Relaxed structures: Fm-3m KCl(100) on I-42m Cu2HgSiTe4(001)

2 cells of KCl(100) on 1 of Cu2HgSiTe4(001), with [010] along [100]; the film is strained by −1.9% and −1.9% in the plane and +0.6% along its normal. The learned potential PET-MAD placed the film on the substrate, for up to three pairs of terminations. DFT then relaxed up to 6 Å on each side of the interface, with the rest of the substrate held and the rest of the film rigid, and the same atoms of each slab alone.

The interface (12 Cl, 8 Cu, 4 Hg, 12 K, 4 Si and 16 Te atoms), relaxed in r2SCAN+rVV10:
56
Lattice="6.1213 0 0 0 6.1213 0 0 0 53.76" pbc="T T F"
Cu 3.059 0.046 6.948
Te 4.968 1.529 6.976
Te 1.196 4.625 6.976
Hg 3.053 3.045 8.474
Si 6.12 6.12 8.639
Te 1.426 1.411 10.2
Te 4.687 4.707 10.192
Cu 3.061 0 11.545
Cu 0 3.061 11.545
Te 4.463 1.659 12.896
Te 1.659 4.463 12.896
Hg 0 0 14.493
Si 3.061 3.061 14.493
Te 1.659 1.659 16.091
Te 4.463 4.463 16.091
Cu 3.061 0 17.442
Cu 0 3.061 17.442
Te 4.719 1.402 18.792
Te 1.402 4.719 18.792
Si 0 0 20.39
Hg 3.061 3.061 20.39
Te 1.402 1.402 21.988
Te 4.719 4.719 21.988
Cu 3.061 0 23.338
Cu 0 3.061 23.338
Te 4.485 1.644 24.685
Te 1.636 4.476 24.685
Si 3.054 3.054 26.24
Hg 6.114 6.114 26.346
Te 1.815 1.567 27.881
Te 4.306 4.531 27.883
Cu 6.106 3.03 28.701
K 3.006 3.01 31.07
Cl 6.066 2.997 31.1
K 6.049 6.06 31.081
Cl 2.986 6.069 31.311
Cl 2.995 3.006 34.261
K 6.056 3.002 34.275
K 2.989 6.067 34.313
Cl 6.05 6.063 34.253
K 2.99 3.006 37.407
Cl 6.05 3.006 37.407
Cl 2.99 6.066 37.407
K 6.05 6.066 37.407
Cl 2.99 3.006 40.546
K 6.05 3.006 40.546
K 2.99 6.066 40.546
Cl 6.05 6.066 40.546
K 2.999 3.012 43.682
Cl 6.058 3.011 43.683
Cl 2.997 6.072 43.683
K 6.06 6.072 43.682
Cl 2.993 3.011 46.815
K 6.054 3.01 46.789
K 2.993 6.071 46.789
Cl 6.054 6.071 46.815

The strained slab of Fm-3m KCl(100) alone (12 Cl and 12 K atoms), relaxed in r2SCAN+rVV10:
24
Lattice="6.1213 0 0 0 6.1213 0 0 0 28.8" pbc="T T F"
K 2.992 3.016 6.602
Cl 6.052 3.019 6.565
Cl 2.985 6.079 6.574
K 6.045 6.077 6.587
Cl 3.002 3.003 9.698
K 6.06 3.009 9.683
K 2.988 6.066 9.697
Cl 6.053 6.068 9.695
K 2.988 3.006 12.827
Cl 6.048 3.006 12.827
Cl 2.988 6.067 12.827
K 6.048 6.067 12.827
Cl 2.988 3.006 15.967
K 6.048 3.006 15.967
K 2.988 6.067 15.967
Cl 6.048 6.067 15.967
K 2.997 3.013 19.102
Cl 6.056 3.012 19.104
Cl 2.995 6.073 19.104
K 6.058 6.073 19.102
Cl 2.991 3.011 22.235
K 6.052 3.011 22.21
K 2.991 6.072 22.21
Cl 6.052 6.072 22.235
